Relaxed structures from a DFT study of one Cr atom on free-standing monolayer h-BN with a 21.8° tilt boundary of pentagons and heptagons, with B-B bonds

They can include metastable forms and reference structures, such as a clean host or a free molecule. Learned potentials proposed many of the starting structures, and made any amorphous part.

A slab (B48CrN48, net moment 4 μB), relaxed in r2SCAN+rVV10:
97
Lattice="13.252 0 0 0 19.331 0 0 0 14" pbc="T T F"
N 3.441 9.651 4.836
N 10.067 9.651 4.842
B 4.304 8.544 4.965
B 10.93 8.544 4.971
N 5.677 8.936 5.012
N 12.302 8.936 5.02
N 5.677 10.365 5.012
N 12.302 10.365 5.019
B 4.304 10.758 4.963
B 10.93 10.758 4.97
B 2.046 9.651 5.097
B 8.672 9.651 5.098
N 3.812 7.255 5.195
N 10.438 7.255 5.2
B 0.068 7.968 5.247
B 6.694 7.967 5.242
B 0.068 11.334 5.246
B 6.694 11.335 5.24
N 3.812 12.047 5.192
N 10.438 12.047 5.198
B 2.386 7.129 5.345
B 9.012 7.127 5.346
N 1.478 8.289 5.253
N 8.104 8.289 5.252
N 1.478 11.013 5.252
N 8.104 11.013 5.251
B 2.386 12.173 5.343
B 9.012 12.175 5.344
N 6.2 6.59 5.435
N 12.825 6.591 5.444
N 6.2 12.712 5.433
N 12.825 12.711 5.442
B 4.787 6.245 5.469
B 11.413 6.245 5.476
B 4.787 13.057 5.466
B 11.413 13.057 5.474
N 1.917 5.794 5.63
N 8.543 5.792 5.627
N 1.917 13.508 5.628
N 8.543 13.51 5.625
B 0.505 5.518 5.69
B 7.131 5.515 5.68
B 0.505 13.784 5.688
B 7.131 13.787 5.678
N 4.306 4.93 5.793
N 10.932 4.929 5.8
N 4.306 14.372 5.79
N 10.932 14.373 5.797
B 2.87 4.728 5.868
B 9.496 4.725 5.869
B 2.87 14.574 5.866
B 9.496 14.577 5.867
B 5.256 3.867 6.035
B 11.882 3.865 6.046
N 0.036 4.177 5.984
N 6.662 4.174 5.969
N 0.036 15.125 5.982
N 6.662 15.128 5.966
B 5.256 15.435 6.032
B 11.882 15.437 6.044
N 2.391 3.422 6.227
N 9.017 3.417 6.226
N 2.391 15.88 6.225
N 9.017 15.885 6.224
N 4.791 2.53 6.341
B 0.97 3.125 6.276
B 7.596 3.12 6.264
B 0.97 16.177 6.274
B 7.596 16.182 6.263
N 4.791 16.772 6.34
N 11.42 16.774 6.35
N 11.42 2.528 6.351
B 5.702 1.394 6.536
B 12.331 1.389 6.544
B 3.365 2.4 6.519
B 9.992 2.395 6.524
B 3.365 16.901 6.517
B 9.992 16.906 6.524
B 5.702 17.907 6.535
B 12.331 17.913 6.543
N 0.488 1.774 6.579
N 7.109 1.774 6.574
N 0.488 17.527 6.578
N 7.109 17.528 6.574
N 5.155 19.316 6.69
N 11.784 19.316 6.686
B 1.483 0.815 6.912
B 1.483 18.486 6.912
B 3.712 19.316 6.92
B 10.345 19.316 6.926
B 8.105 0.817 6.961
N 2.883 1.162 6.975
N 9.514 1.16 6.99
N 2.883 18.139 6.974
N 9.514 18.141 6.991
B 8.105 18.484 6.961
Cr 7.338 19.318 9.164

A slab (B48CrN48, net moment 4 μB), relaxed in r2SCAN+rVV10:
97
Lattice="13.252 0 0 0 19.331 0 0 0 14" pbc="T T F"
N 3.396 9.67 4.847
N 10.022 9.67 4.841
B 4.259 8.561 4.96
B 10.885 8.561 4.952
N 5.632 8.953 5.015
N 12.258 8.953 5.006
N 5.632 10.382 5.036
N 12.258 10.382 5.026
B 4.259 10.775 4.993
B 10.885 10.775 4.985
B 2.001 9.667 5.102
B 8.627 9.667 5.102
N 3.767 7.269 5.171
N 10.393 7.269 5.164
B 0.023 7.981 5.223
B 6.649 7.982 5.232
N 1.433 8.303 5.238
N 8.059 8.304 5.241
N 3.767 12.061 5.238
N 10.393 12.06 5.232
B 2.341 7.141 5.318
B 8.967 7.142 5.318
N 1.433 11.028 5.273
N 8.059 11.027 5.276
B 0.023 11.349 5.266
B 6.649 11.348 5.274
B 4.742 6.257 5.442
B 11.368 6.257 5.432
N 6.154 6.604 5.413
N 12.781 6.603 5.402
B 2.341 12.188 5.38
B 8.967 12.186 5.381
N 6.154 12.723 5.484
N 12.781 12.724 5.473
B 4.742 13.069 5.519
B 11.368 13.069 5.51
B 0.46 5.527 5.643
N 1.872 5.803 5.589
N 8.498 5.806 5.593
B 7.086 5.529 5.655
N 1.872 13.522 5.669
N 8.498 13.519 5.674
B 0.46 13.798 5.721
B 7.086 13.796 5.734
B 2.825 4.736 5.83
B 9.451 4.739 5.828
N 4.261 4.94 5.76
N 10.887 4.941 5.751
N 4.261 14.384 5.846
N 10.887 14.383 5.838
N 6.617 4.188 5.948
N 13.243 4.185 5.929
B 2.825 14.589 5.914
B 9.451 14.585 5.914
B 5.211 3.877 6.011
B 11.837 3.878 5.996
N 6.617 15.136 6.029
N 13.243 15.14 6.01
B 5.212 15.448 6.089
B 11.838 15.447 6.075
B 0.925 3.133 6.231
B 7.552 3.137 6.244
N 2.346 3.429 6.189
N 8.972 3.433 6.19
N 4.749 2.542 6.325
N 11.372 2.543 6.312
N 2.347 15.897 6.267
N 8.973 15.892 6.27
B 0.925 16.195 6.301
B 7.552 16.19 6.315
N 4.749 16.787 6.385
N 11.372 16.785 6.373
B 5.66 1.404 6.531
B 12.283 1.41 6.519
B 3.321 2.41 6.498
B 9.946 2.415 6.49
N 0.438 1.789 6.553
N 7.07 1.79 6.56
B 3.321 16.921 6.558
B 9.946 16.916 6.552
N 0.438 17.544 6.599
N 7.07 17.543 6.607
B 5.66 17.929 6.566
B 12.283 17.923 6.555
N 5.113 0.003 6.69
N 11.736 0.003 6.692
B 3.673 0.005 6.93
B 10.293 0.005 6.923
B 8.065 0.835 6.904
B 8.065 18.506 6.928
B 1.434 0.837 6.952
N 2.843 1.181 6.977
N 9.464 1.182 6.96
N 2.843 18.161 7.011
N 9.464 18.159 6.995
B 1.434 18.505 6.975
Cr 0.646 0.034 9.159

A slab (B48CrN48, net moment 2 μB), relaxed in r2SCAN+rVV10:
97
Lattice="13.252 0 0 0 19.331 0 0 0 14" pbc="T T F"
N 10.029 9.645 4.931
N 3.41 9.653 4.97
B 10.89 10.758 5.036
B 4.278 8.548 5.11
B 10.896 8.547 5.118
N 12.266 10.372 5.101
B 4.267 10.762 5.108
N 5.651 8.941 5.163
N 12.27 8.943 5.152
B 2.017 9.657 5.247
B 8.64 9.652 5.235
N 5.64 10.37 5.161
N 10.392 12.046 5.267
N 3.794 7.261 5.367
N 10.409 7.275 5.439
B 0.04 7.993 5.444
B 6.669 7.98 5.443
N 1.453 8.304 5.431
N 1.439 11.012 5.41
N 8.064 11.014 5.372
B 0.028 11.334 5.378
B 6.654 11.34 5.38
N 3.768 12.048 5.353
B 8.967 12.175 5.443
B 2.368 7.149 5.548
N 8.078 8.3 5.462
B 2.344 12.171 5.522
B 8.988 7.146 5.62
N 6.15 12.715 5.58
N 12.782 12.702 5.599
B 11.365 13.037 5.604
B 4.738 13.059 5.633
B 4.775 6.264 5.685
N 6.185 6.607 5.672
N 12.801 6.638 5.738
N 8.489 13.506 5.742
B 11.386 6.3 5.805
B 7.077 13.791 5.814
N 1.905 5.835 5.907
N 1.872 13.495 5.852
B 0.459 13.762 5.922
N 4.303 4.957 6.043
B 7.114 5.545 5.999
N 8.524 5.827 5.996
N 10.875 14.331 5.978
N 4.252 14.37 5.985
B 9.44 14.559 6.018
B 0.491 5.591 6.053
B 2.82 14.563 6.106
N 6.6 15.133 6.11
B 2.87 4.777 6.153
B 5.195 15.442 6.212
B 5.247 3.89 6.321
N 6.654 4.204 6.307
B 9.477 4.782 6.34
N 10.906 5.027 6.263
N 13.24 15.077 6.303
B 11.823 15.354 6.332
N 8.95 15.862 6.383
B 7.534 16.185 6.397
N 0.028 4.304 6.512
N 2.341 15.857 6.52
N 4.726 16.779 6.541
N 4.779 2.55 6.617
N 2.403 3.49 6.569
B 0.921 16.128 6.646
B 7.586 3.161 6.669
B 11.864 4.031 6.659
N 11.341 16.641 6.723
N 7.051 17.541 6.688
B 5.645 17.92 6.705
B 5.689 1.404 6.798
B 3.352 2.43 6.807
B 0.993 3.264 6.771
N 9.006 3.475 6.758
B 3.302 16.907 6.759
B 9.916 16.853 6.768
N 7.101 1.796 6.903
N 5.111 19.326 6.88
N 0.432 17.445 7.077
B 12.234 17.709 7.123
B 8.046 18.494 7.055
B 3.67 19.328 7.121
B 8.104 0.823 7.206
N 2.856 1.178 7.23
B 9.983 2.477 7.185
N 11.4 2.789 7.221
N 9.415 18.108 7.169
N 2.82 18.161 7.198
N 0.522 1.985 7.252
B 1.407 18.485 7.302
B 1.447 0.892 7.366
N 9.507 1.153 7.444
B 10.283 19.227 7.44
N 11.689 18.977 7.561
B 12.404 1.891 7.732
Cr 12.632 0.319 9.069

A slab (B48CrN48, net moment 4 μB), relaxed in r2SCAN+rVV10:
97
Lattice="13.252 0 0 0 19.331 0 0 0 14" pbc="T T F"
Cr 1.173 19.319 5.771
N 3.412 9.677 6.077
N 10.038 9.677 6.074
B 4.275 8.569 6.2
B 10.901 8.569 6.198
N 12.274 8.961 6.249
B 4.275 10.782 6.218
B 10.901 10.782 6.214
N 5.648 8.961 6.253
B 2.019 9.675 6.341
B 8.644 9.675 6.341
N 5.648 10.39 6.264
N 12.274 10.39 6.259
N 3.783 7.28 6.428
N 10.409 7.28 6.427
B 0.039 7.994 6.48
B 6.665 7.993 6.482
N 1.45 8.314 6.491
N 8.075 8.314 6.491
N 1.449 11.034 6.511
N 8.075 11.034 6.511
B 0.039 11.355 6.505
B 6.665 11.356 6.506
N 3.783 12.068 6.465
N 10.409 12.068 6.463
B 2.358 7.154 6.581
B 8.984 7.154 6.581
B 2.358 12.193 6.617
B 8.984 12.193 6.615
B 4.758 6.271 6.708
B 11.384 6.272 6.708
N 6.171 6.617 6.676
N 12.797 6.618 6.676
N 6.171 12.729 6.716
N 12.797 12.728 6.717
B 4.758 13.075 6.752
B 11.384 13.073 6.752
B 0.476 5.547 6.928
B 7.102 5.544 6.926
N 1.888 5.821 6.868
N 8.514 5.821 6.868
N 1.888 13.524 6.916
N 8.514 13.524 6.914
N 4.278 4.957 7.037
N 10.903 4.958 7.039
B 0.476 13.797 6.975
B 7.102 13.8 6.972
B 2.842 4.755 7.11
B 9.467 4.756 7.111
N 4.278 14.387 7.089
N 10.903 14.385 7.091
N 0.006 4.209 7.229
N 6.634 4.205 7.223
B 2.842 14.589 7.161
B 9.467 14.588 7.161
B 5.229 3.894 7.288
B 11.853 3.898 7.291
N 0.006 15.135 7.279
N 6.634 15.14 7.271
B 11.853 15.447 7.338
B 5.229 15.45 7.334
B 0.941 3.159 7.519
B 7.567 3.152 7.516
N 2.363 3.449 7.471
N 8.988 3.45 7.471
N 2.363 15.895 7.519
N 8.988 15.895 7.518
N 4.767 2.558 7.599
N 11.388 2.561 7.602
B 0.941 16.187 7.563
B 7.567 16.194 7.558
N 4.767 16.788 7.636
N 11.388 16.785 7.639
B 5.676 1.416 7.79
B 12.293 1.421 7.792
N 0.452 1.808 7.814
N 7.085 1.802 7.82
B 3.34 2.428 7.763
B 9.96 2.429 7.765
B 3.34 16.92 7.8
B 9.96 16.919 7.801
N 0.452 17.54 7.844
N 7.085 17.547 7.847
B 5.676 17.933 7.811
B 12.293 17.927 7.814
N 5.132 0.01 7.936
N 11.75 0.01 7.937
B 1.458 0.834 8.116
B 8.079 0.841 8.149
B 1.459 18.518 8.13
B 3.693 0.011 8.163
B 10.308 0.011 8.162
N 2.86 1.186 8.204
N 9.478 1.188 8.209
N 2.859 18.168 8.225
N 9.478 18.166 8.229
B 8.079 18.512 8.163
